Relaxed structures: amorphous SiO2/HfO2 with an oxide layer of 75% Dy and 25% Bi

Each slab has the added oxide between SiO2 below and HfO2 above. Learned potentials melted, quenched and relaxed it. DFT then relaxed only its middle, for up to 12 steps.

A slab (Bi2Dy6Hf24O108Si24), relaxed in r2SCAN:
164
Lattice="10.5 0 0 0 10.5 0 0 0 29" pbc="T T F"
O 6.786 10.088 5.077
O 1.712 0.873 5.206
O 9.535 0.22 5.283
O 4.285 0.281 5.271
O 4.627 8.132 5.337
O 7.779 2.079 5.637
O 3.583 2.873 5.629
O 4.343 5.45 5.584
O 2.183 6.984 5.652
Si 5.308 9.598 5.688
Si 8.001 0.454 5.815
Si 3.167 1.306 5.838
Si 0.483 0.132 6.017
Si 3.774 6.914 6.048
O 9.868 6.897 5.962
O 8.024 4.979 6.228
O 0.832 9.074 6.291
Si 4.42 4.039 6.412
Si 0.841 7.464 6.44
Si 7.532 3.424 6.561
O 5.934 3.531 6.619
Si 8.569 6.41 6.851
O 7.524 7.674 7.093
O 5.565 9.463 7.285
O 7.997 10.326 7.345
O 3.092 1.121 7.444
O 0.487 0.898 7.464
O 3.866 6.94 7.693
Si 7.041 9.083 7.847
O 8.294 2.97 7.912
O 3.903 4.361 7.926
O 1.005 6.893 7.964
Si 1.804 0.98 8.409
O 9.058 6.115 8.361
Si 3.947 5.738 8.8
Si 10.33 6.794 9.05
O 2.118 10.206 9.335
O 1.618 2.244 9.401
O 9.901 8.328 9.371
O 6.697 8.686 9.39
O 5.343 6.281 9.486
Si 8.26 3.027 9.576
O 2.827 5.691 9.897
O 3.964 8.464 9.997
O 9.783 3.156 10.123
Si 5.463 7.816 10.063
O 7.338 4.252 10.19
O 7.623 1.718 10.342
O 0.327 6.078 10.393
Si 2.833 9.479 10.599
Si 0.763 2.755 10.672
Si 10.335 8.869 10.814
Si 1.731 5.555 11.043
O 9.879 10.388 10.956
O 1.453 8.655 11.143
O 1.481 4.015 11.359
O 5.817 7.685 11.63
Si 6.707 4.518 11.681
O 3.445 10.272 11.814
O 0.776 1.752 11.936
O 5.194 4.912 11.937
Si 7.419 1.518 11.966
O 9.657 7.986 11.991
O 6.394 0.4 12.392
Si 10.239 0.61 12.404
O 2.22 6.327 12.366
O 7.029 3.075 12.529
O 7.678 5.547 12.57
O 8.833 1.346 12.775
Dy 4.434 6.624 13.022
Dy 7.701 7.751 12.964
Dy 0.917 7.965 13.401
O 0.295 10.074 13.468
Dy 4.692 10.187 13.596
O 3.008 8.38 13.961
O 5.838 8.126 14.082
Bi 8.156 4.149 14.334
O 3.768 1.375 14.855
O 6.334 4.718 15.038
O 8.622 7.776 14.995
O 3.383 4.081 15.282
O 1.404 6.596 15.273
O 6.44 0.164 15.359
Si 2.885 2.52 15.527
O 1.288 2.85 15.483
O 8.49 2.071 15.591
Hf 2.902 8.099 15.902
O 4.3 9.491 15.928
O 4.456 6.77 16.086
Dy 6.559 8.457 16.108
Si 7.458 1.008 16.278
O 10.026 4.649 16.251
Hf 4.906 4.902 16.42
Hf 1.491 4.957 16.424
Hf 10.155 2.495 16.769
O 1.301 8.819 16.831
Dy 9.875 7.388 16.884
Hf 4.647 0.604 17.039
O 6.372 1.924 17.129
O 3.23 2.177 17.113
O 8.243 10.433 17.205
O 0.504 0.827 17.26
O 7.648 7.027 17.557
O 3.258 4.734 17.809
O 6.1 4.617 17.931
O 1.236 6.306 17.911
O 5.906 9.778 18.057
O 0.857 3.285 18.296
O 3.245 10.22 18.321
O 8.819 2.743 18.412
O 9.852 8.748 18.629
Hf 1.055 9.976 18.554
Hf 6.719 2.852 19.022
O 4.709 6.869 18.973
Hf 2.924 2.895 19.095
Hf 6.691 6.322 19.124
O 4.799 2.268 19.158
Hf 8.22 9.86 19.218
Hf 2.732 6.275 19.288
O 9.917 0.531 19.664
Bi 4.532 9.124 19.669
Hf 10.235 2.408 19.838
O 2.208 8.167 19.847
O 7.263 1.079 19.944
O 1.747 1.404 19.895
O 7.266 4.59 20.023
O 7.18 8.182 19.958
O 2.173 4.544 20.074
O 3.397 2.861 21.605
O 8.648 2.857 21.601
O 3.397 6.36 21.604
O 8.646 6.356 21.602
O 3.397 9.858 21.604
O 8.646 9.856 21.602
O 0.868 2.857 21.8
O 6.119 2.857 21.799
O 0.869 6.359 21.799
O 6.117 6.357 21.797
O 0.868 9.859 21.799
O 6.117 9.857 21.797
Hf 1.981 1.108 22.088
Hf 7.231 1.107 22.084
Hf 1.981 4.61 22.088
Hf 7.232 4.607 22.084
Hf 1.982 8.109 22.087
Hf 7.231 8.108 22.084
Hf 4.646 2.857 23.189
Hf 9.894 2.857 23.188
Hf 4.645 6.356 23.188
Hf 9.894 6.356 23.187
Hf 4.645 9.856 23.189
Hf 9.895 9.856 23.188
O 0.539 1.106 23.612
O 3.347 1.11 23.562
O 5.79 1.107 23.61
O 8.597 1.11 23.559
O 0.538 4.607 23.61
O 3.347 4.614 23.564
O 5.79 4.606 23.61
O 8.597 4.609 23.56
O 0.539 8.107 23.611
O 3.348 8.11 23.563
O 5.79 8.106 23.608
O 8.597 8.108 23.559

A slab (Bi2Dy6Hf24O108Si24), relaxed in r2SCAN:
164
Lattice="10.5 0 0 0 10.5 0 0 0 29" pbc="T T F"
O 10.209 9.089 5.171
O 5.078 9.391 5.236
O 7.659 10.104 5.162
O 9.969 1.146 5.259
O 5.818 1.536 5.276
O 4.571 6.675 5.352
O 2.568 8.235 5.372
O 1.618 2.688 5.522
Si 6.171 0 5.737
O 4.926 4.071 5.723
Si 9.177 10.267 5.692
O 2.42 5.132 5.763
Si 4.148 8.184 5.826
O 7.561 3.459 5.911
Si 1.2 8.951 5.886
O 1.77 10.483 5.897
Si 0.911 1.338 6.028
Si 6.017 2.934 6.115
Si 4.015 5.354 6.141
Si 1.333 4.062 6.356
O 10.188 4.301 6.363
Si 8.727 3.839 7
O 0.701 8.116 7.19
O 9.097 10.41 7.332
O 6.209 0.022 7.367
O 4.386 8.223 7.448
O 0.667 1.459 7.627
O 5.759 2.565 7.686
O 4.184 5.686 7.749
O 1.819 3.884 7.878
O 8.077 5.046 7.861
O 8.884 2.545 7.973
Si 9.695 1.157 8.218
Si 5.887 1.155 8.477
Si 4.749 7.035 8.509
O 6.361 6.863 8.719
Si 0.97 7.788 8.724
O 1.836 6.368 8.853
O 4.47 0.237 9.146
Si 1.554 4.782 9.214
Si 7.231 5.591 9.161
O 2.062 9.027 9.197
O 6.893 1.37 9.691
O 10.207 7.647 9.675
Si 3.61 9.387 9.728
O 9.857 0.813 9.773
O 4.24 7.834 9.803
O 0.05 4.983 9.871
O 6.227 4.613 10.009
O 2.393 3.816 10.23
O 8.238 6.16 10.267
Si 9.816 6.299 10.539
Si 9.961 1.331 11.305
Si 6.912 1.494 11.319
O 3.663 9.625 11.37
O 0.372 2.66 11.497
Si 5.926 4.431 11.622
O 8.457 1.804 11.72
Si 1.83 3.374 11.714
O 5.967 2.781 11.807
O 6.246 0.286 12.056
O 4.425 4.863 12.093
O 9.893 6.551 12.107
O 10.492 0.132 12.227
O 1.748 4.941 12.285
O 5.724 7.891 12.295
O 3.182 7.21 12.418
Si 4.254 8.461 12.473
O 7.008 5.136 12.557
O 2.706 2.438 12.675
Si 3.19 5.642 12.785
Dy 4.375 0.955 12.891
Dy 7.695 7.386 12.955
Si 10.373 9.778 13.628
Bi 8.662 3.834 13.81
O 0.948 8.554 13.782
O 8.897 9.132 13.765
O 4.11 9.428 13.794
Dy 0.479 6.129 14.079
O 2.807 5.523 14.338
O 8.71 5.889 14.438
O 0.202 3.85 14.632
O 5.204 1.431 14.83
O 0.401 0.229 14.876
O 6.885 7.775 15.12
O 7.28 3.839 15.4
Dy 1.513 2.245 15.489
O 5.098 5.294 15.561
Hf 1.777 8.992 15.682
Hf 5.308 3.156 15.832
Hf 6.998 5.847 15.907
O 1.226 7.06 15.877
O 2.878 0.277 16.04
Dy 4.999 9.712 15.966
O 3.579 8.026 16.077
O 3.304 3.367 16.265
Hf 3.085 6.073 16.289
Bi 8.454 8.664 16.393
O 8.591 6.66 17.04
O 6.724 9.146 17.443
O 6.009 2.592 17.497
O 1.607 5.215 17.614
O 1.193 9.365 17.606
O 1.357 2.119 17.69
O 6.548 5.638 17.864
O 3.972 5.471 17.966
Hf 2.661 0.406 18.145
O 4.383 9.904 18.118
Hf 2.961 3.708 18.396
O 3.819 1.871 18.825
Hf 8.254 5.906 18.982
O 9.659 4.497 19.097
O 9.572 0.189 19.169
O 9.761 7.302 19.236
Hf 5.816 9.125 19.34
Dy 10.405 2.201 19.416
Hf 0.787 5.814 19.356
Hf 5.729 2.424 19.465
Hf 5.259 5.828 19.488
Hf 0.257 9.162 19.466
O 4.542 7.638 19.567
O 1.641 0.315 19.885
O 6.52 0.545 19.883
O 1.637 3.957 19.922
O 4.392 3.994 19.85
O 6.997 4.117 19.909
O 7.056 7.347 19.893
O 1.681 7.517 19.938
O 0.473 2.234 21.559
O 5.723 2.236 21.563
O 0.478 5.737 21.562
O 5.726 5.735 21.562
O 0.476 9.239 21.562
O 5.726 9.238 21.564
O 3.001 2.236 21.761
O 8.252 2.235 21.759
O 3.005 5.734 21.76
O 8.254 5.736 21.757
O 3.004 9.236 21.76
O 8.253 9.236 21.766
Hf 1.89 0.485 22.045
Hf 7.141 0.485 22.049
Hf 1.891 3.986 22.046
Hf 7.14 3.985 22.046
Hf 1.893 7.485 22.046
Hf 7.142 7.485 22.047
Hf 9.727 2.234 23.146
Hf 4.478 5.734 23.149
Hf 9.727 5.734 23.147
Hf 4.478 9.236 23.149
Hf 4.476 2.235 23.15
Hf 9.73 9.234 23.15
O 0.526 0.486 23.519
O 5.774 0.487 23.521
O 0.523 3.985 23.517
O 5.773 3.984 23.519
O 0.525 7.487 23.518
O 5.775 7.484 23.52
O 3.333 0.486 23.572
O 8.584 0.487 23.574
O 3.332 3.986 23.575
O 8.582 3.986 23.57
O 3.334 7.486 23.571
O 8.584 7.483 23.573

A slab (Bi2Dy6Hf24O108Si24), relaxed in r2SCAN:
164
Lattice="10.5 0 0 0 10.5 0 0 0 30" pbc="T T F"
O 7.376 3.233 5.304
O 6.539 0.26 5.712
Si 7.037 1.801 6.089
O 9.09 5.178 6.204
Si 7.638 4.477 6.345
O 6.461 5.6 6.258
O 8.537 1.467 6.617
O 4.227 7.091 6.718
O 10.352 9.984 6.674
O 5.668 2.308 6.829
O 6.605 8.215 6.777
O 0.634 2.072 6.897
O 10.481 7.232 6.932
Si 6.073 9.755 6.929
Si 5.798 6.813 7.087
O 4.453 9.65 7.066
Si 9.944 0.983 7.204
O 2.06 8.692 7.199
O 3.15 3.108 7.294
O 0.946 4.693 7.306
Si 10.15 5.696 7.33
Si 0.469 8.68 7.449
Si 3.575 8.362 7.536
Si 1.544 3.213 7.635
O 7.687 3.846 7.843
Si 4.573 2.698 7.955
O 6.627 10.364 8.344
O 5.784 6.479 8.694
O 9.738 0.863 8.804
O 9.519 5.755 8.823
O 4.537 1.378 8.911
O 5.279 3.87 8.87
O 0.088 8.867 9.031
O 3.736 7.984 9.125
O 1.504 2.949 9.223
Si 6.876 3.673 9.227
Si 5.978 0.838 9.476
O 7.012 2.101 9.667
Si 10.493 10.309 9.787
Si 4.877 7.11 9.915
O 1.427 0.46 10.153
Si 8.79 5.671 10.237
O 7.632 4.529 10.342
O 8.103 7.062 10.549
Si 1.682 2.043 10.575
O 4.197 5.965 10.814
O 5.502 0.402 10.953
O 5.788 7.97 10.959
O 3.212 2.131 11.073
O 9.67 10.121 11.162
O 9.837 5.254 11.41
O 0.639 2.451 11.747
Si 4.357 1.229 11.831
O 1.857 5.582 11.758
Si 7.102 7.455 11.795
O 0.124 7.741 11.756
Si 3.385 5.947 12.229
Si 0.439 6.188 12.182
Si 9.572 8.913 12.244
Bi 9.152 2.691 12.44
O 8.004 8.653 12.456
O 5.222 2.397 12.603
O 3.602 0.166 12.724
O 6.885 6.306 12.872
O 3.285 7.347 13.003
O 4.048 4.781 13.166
Dy 2.349 9.26 13.544
O 10.273 9.328 13.656
Si 4.705 3.424 13.757
O 0.241 6.185 13.777
O 9.192 1.226 13.895
O 9.231 4.117 14.052
Si 10.022 0.117 14.7
O 3.66 2.592 14.717
O 1.131 0.489 14.795
Si 10.447 4.942 14.83
O 5.891 3.619 14.868
Dy 7.609 5.752 14.89
O 1.282 4.093 14.996
O 7.337 7.981 15.212
O 3.482 9.197 15.29
Bi 4.842 7.333 15.393
Hf 1.711 2.244 15.644
O 9.661 5.653 16.056
O 9.288 10.163 16.065
Hf 5.055 2.252 16.327
O 6.199 5.863 16.489
O 6.276 0.737 16.582
O 0.184 2.215 16.724
Hf 7.407 9.268 16.665
O 3.247 6.937 16.827
O 3.097 1.633 17.048
O 5.519 8.39 17.245
Dy 3.124 9.112 17.359
O 8.134 7.78 17.982
O 5.221 2.975 18.116
Dy 9.917 0.974 18.253
Dy 9.896 6.28 18.284
Hf 6.46 6.484 18.375
O 1.182 7.651 18.423
O 1.285 4.925 18.453
O 1.415 10.213 18.458
O 8.046 10.203 18.507
O 7.98 5.18 18.57
O 4.45 0.019 18.741
O 4.663 5.554 18.735
Hf 2.765 6.284 18.652
Dy 6.544 1.284 18.945
O 8.472 2.397 19.025
Hf 2.721 1.226 19.116
O 0.895 2.115 19.47
O 3.26 8.035 19.637
O 6.333 7.947 19.919
Hf 4.822 4.031 20.098
Hf 8.195 8.945 20.084
Hf 1.017 8.956 20.075
O 3.194 2.815 20.171
Hf 1.275 3.902 20.181
Hf 8.041 3.949 20.158
O 9.812 7.748 20.151
Hf 4.778 9.195 20.242
O 6.334 2.783 20.485
O 9.942 4.822 20.521
O 9.942 10.27 20.483
O 2.853 5.28 20.604
O 6.436 5.296 20.633
O 2.816 10.395 20.691
O 6.473 10.382 20.671
O 1.172 3.98 22.277
O 4.666 3.981 22.276
O 8.169 3.985 22.271
O 1.167 9.231 22.274
O 4.675 9.232 22.272
O 8.166 9.233 22.274
O 1.168 1.256 22.474
O 4.672 1.256 22.468
O 8.17 1.261 22.459
O 1.172 6.505 22.47
O 4.67 6.508 22.466
O 8.169 6.508 22.467
Hf 2.919 0.143 22.757
Hf 6.422 0.141 22.757
Hf 9.917 0.143 22.758
Hf 2.92 5.391 22.762
Hf 6.418 5.393 22.757
Hf 9.919 5.394 22.757
Hf 1.169 2.729 23.861
Hf 4.671 2.725 23.859
Hf 8.169 2.727 23.853
Hf 1.17 7.977 23.857
Hf 4.671 7.977 23.857
Hf 8.168 7.978 23.858
O 2.919 4.019 24.236
O 6.418 4.018 24.227
O 9.918 4.021 24.229
O 2.92 9.27 24.226
O 6.419 9.269 24.233
O 9.914 9.27 24.23
O 2.921 1.578 24.285
O 6.424 1.576 24.282
O 9.915 1.579 24.285
O 2.921 6.829 24.285
O 6.418 6.827 24.284
O 9.919 6.829 24.283

A slab (Bi2Dy6Hf24O108Si24), relaxed in r2SCAN:
164
Lattice="10.5 0 0 0 10.5 0 0 0 30" pbc="T T F"
O 6.931 1.698 5.478
O 6.355 4.455 5.707
O 7.755 9.486 5.702
O 8.863 3.273 5.827
O 6.727 7.056 5.977
Si 7.271 3.165 6.122
O 9.401 7.14 6.065
Si 6.895 0.259 6.279
O 0.881 2.665 6.315
O 5.298 10.439 6.282
O 4.234 6.1 6.392
Si 8.002 7.991 6.364
Si 5.842 5.8 6.523
O 1.516 6.285 6.531
O 3.029 1.208 6.9
O 3.01 3.944 6.922
Si 10.006 3.238 6.964
Si 2.876 5.554 7.116
Si 10.464 6.344 7.071
Si 2.219 2.569 7.234
O 10.113 4.796 7.41
Si 4.367 0.51 7.485
O 7.133 3.147 7.735
O 7.339 0.576 7.838
O 8.03 8.326 7.948
O 6.109 5.636 8.11
O 9.803 2.257 8.283
O 5.075 1.674 8.388
O 4.183 9.731 8.447
O 10.271 7.116 8.495
Si 6.678 1.872 8.605
O 2.779 5.827 8.715
O 1.797 2.549 8.814
Si 8.895 7.682 9.153
Si 0.402 1.967 9.442
Si 6.286 6.313 9.584
O 5.415 7.676 9.56
O 0.501 0.374 9.741
O 7.897 6.607 9.819
Si 4.822 9.136 9.781
O 6.011 10.151 10.117
O 7.064 2 10.184
O 9.364 8.819 10.228
Si 2.482 5.483 10.293
O 0.912 5.149 10.425
O 10.448 2.748 10.759
O 5.889 5.396 10.818
Si 10.497 9.8 10.853
O 3.78 9.215 11.002
O 2.833 6.834 11.103
Si 6.433 0.773 11.153
O 3.236 4.328 11.203
O 1.203 8.894 11.436
Si 0.174 4.184 11.523
Si 2.666 8.296 11.715
Dy 7.374 4.121 11.795
O 5.287 1.536 11.958
O 9.318 4.861 11.964
O 9.998 0.161 12.135
O 7.463 10.488 12.078
Si 8.67 0.762 12.845
O 8.288 2.324 12.758
O 1.193 3.852 12.754
Si 2.812 4.011 12.788
O 3.017 8.149 13.309
Si 4.58 1.448 13.447
O 3.55 2.689 13.373
O 3.69 0.107 13.569
O 6.562 4.621 13.732
Dy 5.041 6.256 13.75
O 3.18 5.198 13.808
O 5.457 8.595 14.115
Si 3.927 9.164 14.286
O 8.613 0.34 14.383
O 5.763 1.369 14.549
Dy 7.521 2.765 14.883
Bi 10.492 9.186 15.006
O 8.622 8.382 15.452
Dy 6.896 9.797 15.468
O 9.574 2.618 15.691
O 4.62 6.371 15.832
O 3.479 9.16 15.802
Bi 9.409 6.167 16.302
O 10.448 0.132 16.468
O 0.558 7.699 16.493
Si 9.415 1.347 16.626
O 7.206 3.923 16.696
Dy 2.484 5.417 16.653
O 7.75 1.178 16.754
O 4.25 4.077 17.081
Hf 5.859 5.404 17.067
O 7.446 6.671 17.1
O 0.426 4.651 17.16
O 6.259 9.226 17.501
Dy 4.002 8.61 17.848
O 9.569 1.753 18.279
O 2.349 6.981 18.326
O 2.089 9.669 18.329
Hf 7.478 2.794 18.384
O 9.502 6.875 18.435
O 5.654 1.796 18.517
O 5.355 6.854 18.474
O 9.258 9.392 18.532
O 2.274 1.97 18.619
O 2.357 4.406 18.62
Hf 7.603 8.215 18.58
Hf 0.612 8.391 18.656
Hf 0.555 3.337 18.801
Hf 4.011 3.144 18.9
O 6.153 4.324 19.005
O 8.935 4.106 19.128
O 4.175 9.903 19.717
Hf 2.299 0.44 19.933
Hf 9.325 0.405 20.035
Hf 5.769 0.507 20.084
Hf 9.422 5.755 20.098
Hf 2.344 5.856 20.075
O 7.346 9.72 20.084
Hf 5.553 5.874 20.178
O 0.612 4.645 20.335
O 0.537 9.832 20.26
O 7.615 1.83 20.363
O 4.005 4.567 20.379
O 7.523 6.843 20.35
O 0.586 7.17 20.447
O 0.403 1.869 20.484
O 4.033 1.814 20.578
O 3.957 7.111 20.62
O 2.27 0.704 22.188
O 5.772 0.705 22.188
O 9.268 0.699 22.185
O 9.273 5.948 22.184
O 2.264 5.953 22.186
O 5.771 5.955 22.183
O 2.271 3.229 22.377
O 5.77 3.231 22.374
O 9.27 3.224 22.38
O 2.27 8.479 22.377
O 5.769 8.481 22.375
O 9.271 8.476 22.377
Hf 0.52 2.111 22.669
Hf 4.02 2.114 22.669
Hf 7.519 2.111 22.67
Hf 0.519 7.359 22.67
Hf 4.018 7.365 22.666
Hf 7.519 7.363 22.665
Hf 2.269 4.697 23.768
Hf 5.77 4.698 23.765
Hf 9.27 4.696 23.768
Hf 2.27 9.946 23.77
Hf 5.771 9.947 23.768
Hf 9.27 9.945 23.768
O 0.518 0.736 24.14
O 4.02 0.739 24.14
O 7.52 0.738 24.144
O 0.517 5.987 24.145
O 4.018 5.989 24.136
O 7.519 5.99 24.136
O 0.521 3.546 24.195
O 4.02 3.548 24.194
O 7.517 3.549 24.195
O 0.52 8.796 24.196
O 4.021 8.797 24.196
O 7.519 8.797 24.192

A slab (Bi2Dy6Hf24O108Si24), relaxed in r2SCAN:
164
Lattice="10.5 0 0 0 10.5 0 0 0 29" pbc="T T F"
O 0.493 5.216 5.092
O 2.573 7.153 5.28
O 10.473 7.84 5.535
O 10.097 2.412 5.696
Si 1.056 6.641 5.718
O 5.292 7.533 5.8
O 3.752 9.564 5.832
O 7.954 8.522 5.945
Si 0.107 3.94 6.084
Si 3.743 7.962 6.132
O 7.368 5.939 6.16
O 5.491 1.182 6.299
Si 6.806 7.455 6.416
O 10.063 10.273 6.422
Si 9.496 8.738 6.488
O 2.925 1.389 6.571
Si 4.159 0.345 6.724
O 8.011 1.134 6.832
Si 9.605 1.288 6.804
O 1.523 3.655 6.788
O 6.892 3.44 6.953
O 9.396 4.462 7.022
Si 6.64 1.864 7.23
Si 7.82 4.749 7.185
O 1.114 6.364 7.31
Si 2.595 2.684 7.462
O 3.295 7.754 7.697
O 3.906 3.559 7.781
O 6.683 7.696 8.027
O 9.544 8.254 8.049
O 5.128 5.672 8.249
O 10.08 1.79 8.298
O 4.412 10.347 8.261
Si 2.109 6.927 8.442
O 7.615 5.301 8.704
O 6.284 1.548 8.795
O 2.072 2.208 8.898
Si 4.027 4.717 8.902
Si 6.416 6.373 8.912
O 2.707 5.616 9.179
Si 5.412 0.349 9.443
Si 0.558 2.224 9.538
O 1.181 7.828 9.475
Si 10.066 8.22 9.556
O 6.071 9.523 10.122
O 9.815 9.666 10.211
O 4.611 4.18 10.312
O 10.349 3.373 10.357
O 6.17 6.878 10.396
O 9.142 7.291 10.532
O 4.529 1.049 10.619
O 0.868 1.055 10.653
Si 5.526 8.248 10.996
O 3.929 8.192 11.087
Bi 2.711 9.949 11.21
O 7.063 3.716 11.424
Si 10.386 0.027 11.464
Si 5.523 4.024 11.664
Dy 9.039 3.216 12.093
O 9.294 0.907 12.217
Si 4.977 1.24 12.221
Si 9.123 7.209 12.158
O 6.402 0.584 12.379
O 0.915 9.646 12.357
O 4.825 2.813 12.527
O 0.022 6.498 12.476
O 6.088 8.073 12.532
O 5.356 5.403 12.569
O 7.952 6.166 12.738
O 3.8 0.375 12.998
Si 6.37 6.536 13.077
O 8.833 8.494 13.116
Dy 7.902 0.02 13.722
O 10.469 4.159 13.675
Si 0.563 5.687 13.777
O 2.119 5.983 13.915
O 8.226 2.369 14.073
O 6.278 6.725 14.682
Bi 3.43 7.414 14.727
O 6.275 0.927 15.121
O 10.276 6.203 15.124
Si 7.066 2.338 15.224
O 6.086 3.578 15.158
Dy 8.432 7.393 15.202
Dy 4.075 0.607 15.445
Dy 9.527 4.099 15.79
O 3.04 9.191 16.032
O 8.156 9.359 15.967
O 3.063 2.267 16.084
O 3.672 6.028 16.201
Dy 5.766 5.186 16.388
O 8.067 5.612 16.402
O 8.126 2.44 16.485
O 4.243 0.454 17.745
O 4.308 4.194 17.894
O 6.82 7.47 17.95
Hf 2.977 2.425 18.004
O 1.725 4.147 17.996
O 9.5 4.096 18.005
O 1.653 7.516 17.995
Hf 7.959 9.396 17.976
O 1.719 0.678 18.06
O 6.863 0.667 18.087
O 4.16 7.672 18.101
Hf 2.931 9.325 18.142
O 6.911 4.177 18.23
Hf 3.034 5.89 18.226
O 9.316 7.856 18.401
O 9.341 0.29 18.514
Hf 8.178 2.271 18.514
Hf 8.224 5.902 18.504
Hf 5.449 0.572 19.528
Hf 0.474 0.755 19.596
O 4.387 2.318 19.597
Hf 0.398 4.099 19.552
Hf 5.474 4.074 19.629
Hf 0.438 7.478 19.564
Hf 5.521 7.65 19.585
O 9.708 2.408 19.832
O 4.409 5.848 19.781
O 9.728 5.805 19.847
O 4.27 9.425 19.811
O 1.388 9.344 19.939
O 6.907 9.316 19.938
O 1.711 2.414 20.013
O 1.733 5.857 20.006
O 6.889 2.357 20.081
O 6.938 5.94 20.085
O 0.512 0.618 21.705
O 5.762 0.621 21.709
O 0.514 4.119 21.701
O 5.762 4.125 21.711
O 0.511 7.618 21.702
O 5.761 7.621 21.712
O 3.042 0.617 21.909
O 8.292 0.617 21.895
O 3.043 4.116 21.905
O 8.292 4.117 21.896
O 3.042 7.619 21.907
O 8.289 7.615 21.903
Hf 1.929 2.367 22.19
Hf 7.177 2.366 22.186
Hf 1.93 5.867 22.187
Hf 7.175 5.865 22.194
Hf 1.928 9.366 22.19
Hf 7.177 9.367 22.189
Hf 4.516 0.617 23.297
Hf 9.763 0.615 23.287
Hf 4.514 4.117 23.298
Hf 9.765 4.114 23.286
Hf 4.514 7.617 23.299
Hf 9.766 7.613 23.288
O 0.56 2.37 23.661
O 3.369 2.367 23.722
O 5.812 2.37 23.663
O 8.619 2.365 23.71
O 0.561 5.864 23.658
O 3.369 5.868 23.718
O 5.812 5.868 23.673
O 8.62 5.863 23.716
O 0.561 9.363 23.661
O 3.37 9.368 23.721
O 5.814 9.37 23.667
O 8.62 9.368 23.711

A slab (Bi2Dy6Hf24O108Si24), relaxed in r2SCAN:
164
Lattice="10.5 0 0 0 10.5 0 0 0 29" pbc="T T F"
O 1.396 0.926 5.082
O 4.021 1.155 5.124
O 2.792 8.955 5.129
O 6.609 2.054 5.278
O 0.823 3.657 5.388
Si 2.76 0.124 5.543
O 9.337 1.757 5.53
O 4.261 6.503 5.579
O 4.731 3.863 5.652
Si 0.438 2.083 5.772
Si 5.057 2.26 5.81
O 1.676 6.366 5.977
Si 2.963 7.455 5.96
O 9.622 5.495 6.189
Si 7.914 2.068 6.283
Si 0.707 5.04 6.326
Si 5.08 5.308 6.377
O 6.716 5.609 6.39
O 8.079 3.522 6.987
Si 8.201 5.135 6.959
O 2.84 0.066 7.162
O 0.707 1.94 7.354
O 5.08 1.998 7.423
O 3.342 8.028 7.437
O 7.493 1.018 7.473
O 5.368 9.921 7.737
O 1.086 4.467 7.838
O 4.499 5.243 7.907
Si 3.788 9.513 7.93
Si 6.01 0.874 8.152
O 8.447 5.785 8.416
Si 0.792 3.009 8.557
O 8.221 8.547 9.3
O 9.957 3.057 9.447
Si 8.707 7.015 9.449
O 2.06 2.611 9.522
Si 4.754 4.949 9.476
O 3.515 9.463 9.517
O 6.133 1.121 9.728
O 5.897 3.822 9.664
O 10.269 7.05 9.954
O 5.249 6.352 10.154
O 3.48 4.562 10.471
Si 6.457 2.536 10.559
O 7.873 6.477 10.72
O 8.023 2.623 10.77
Si 2.21 3.549 10.849
O 1.179 9.133 10.768
Si 2.777 9.354 10.915
Si 9.619 3.257 11.081
O 0.778 4.102 11.239
Si 6.393 6.815 11.187
Si 0.195 7.923 11.238
Bi 7.902 9.728 11.187
O 6.264 8.363 11.625
O 3.195 0.2 11.688
O 5.573 2.436 11.865
O 3.287 8.141 11.885
O 10.072 1.948 12.014
O 8.981 4.495 12.047
O 2.877 2.776 12.188
O 9.473 8.502 12.156
O 0.98 7.006 12.363
O 6.405 5.762 12.458
Si 2.878 1.264 12.838
Dy 4.811 4.162 12.825
Si 2.513 7.194 12.972
Si 7.854 4.985 13.059
O 3.34 5.859 13.219
O 1.464 0.941 13.527
O 7.093 10.14 13.465
Si 0.043 1.788 13.553
O 6.977 3.875 13.845
Bi 5.201 9.497 13.832
O 4.037 1.115 13.991
O 0.453 3.258 14.114
O 8.399 6.01 14.205
Dy 10.192 7.263 14.447
O 9.533 1.032 14.51
O 2.229 7.786 14.459
O 4.46 4.271 14.975
O 0.839 5.583 15.295
Si 0.505 4.007 15.538
Dy 8.047 10.414 15.468
Dy 3.146 5.934 15.599
Dy 6.63 4.912 15.723
Dy 4 2.373 15.84
O 5.342 6.728 15.901
O 9.265 8.629 15.893
O 5.829 9.566 15.863
O 9.538 3.797 16.235
O 1.892 3.415 16.304
O 6.006 2.886 16.58
Hf 5.396 8.125 17.324
O 3.411 7.081 17.569
O 7.94 10.307 17.725
O 7.381 7.638 17.81
O 3.669 1.874 17.884
O 7.359 4.856 17.929
O 0.455 7.403 17.878
Hf 9.233 8.652 17.965
O 3.901 9.569 17.991
O 0.558 9.905 17.99
O 3.964 4.436 18.076
Hf 9.229 3.671 18.207
O 0.552 4.735 18.178
Hf 2.124 8.532 18.343
O 0.133 2.245 18.514
Hf 2.1 3.283 18.482
Hf 5.83 3.329 18.511
O 7.79 2.401 18.842
O 5.461 7.152 19.258
Hf 7.327 0.545 19.523
Hf 3.948 0.554 19.46
Hf 3.855 5.947 19.475
Hf 7.333 6.266 19.454
Hf 0.544 0.621 19.571
Hf 0.366 6.146 19.552
O 9.12 7.305 19.612
O 5.561 1.798 19.698
O 2.183 7.176 19.831
O 2.231 1.807 19.859
O 2.226 4.621 20.034
O 5.724 4.754 20.019
O 9.149 4.772 19.958
O 2.195 9.82 19.994
O 5.733 9.871 19.973
O 9.195 10.124 19.979
O 0.433 0.605 21.657
O 3.942 0.605 21.66
O 7.432 0.605 21.66
O 0.437 5.856 21.657
O 3.941 5.854 21.659
O 7.434 5.855 21.659
O 0.437 3.325 21.847
O 3.939 3.324 21.849
O 7.441 3.325 21.851
O 0.433 8.576 21.861
O 3.936 8.575 21.858
O 7.431 8.574 21.859
Hf 2.188 4.439 22.135
Hf 5.689 4.442 22.135
Hf 9.188 4.439 22.137
Hf 2.184 9.687 22.142
Hf 5.684 9.692 22.147
Hf 9.181 9.688 22.144
Hf 0.435 1.852 23.241
Hf 3.937 1.853 23.242
Hf 7.437 1.854 23.244
Hf 0.433 7.099 23.247
Hf 3.935 7.1 23.247
Hf 7.431 7.099 23.248
O 2.185 0.553 23.614
O 5.685 0.557 23.623
O 9.182 0.554 23.616
O 2.184 5.8 23.613
O 5.686 5.802 23.617
O 9.185 5.802 23.615
O 2.186 2.995 23.66
O 5.687 2.999 23.662
O 9.189 2.997 23.666
O 2.184 8.242 23.67
O 5.682 8.246 23.676
O 9.181 8.243 23.671
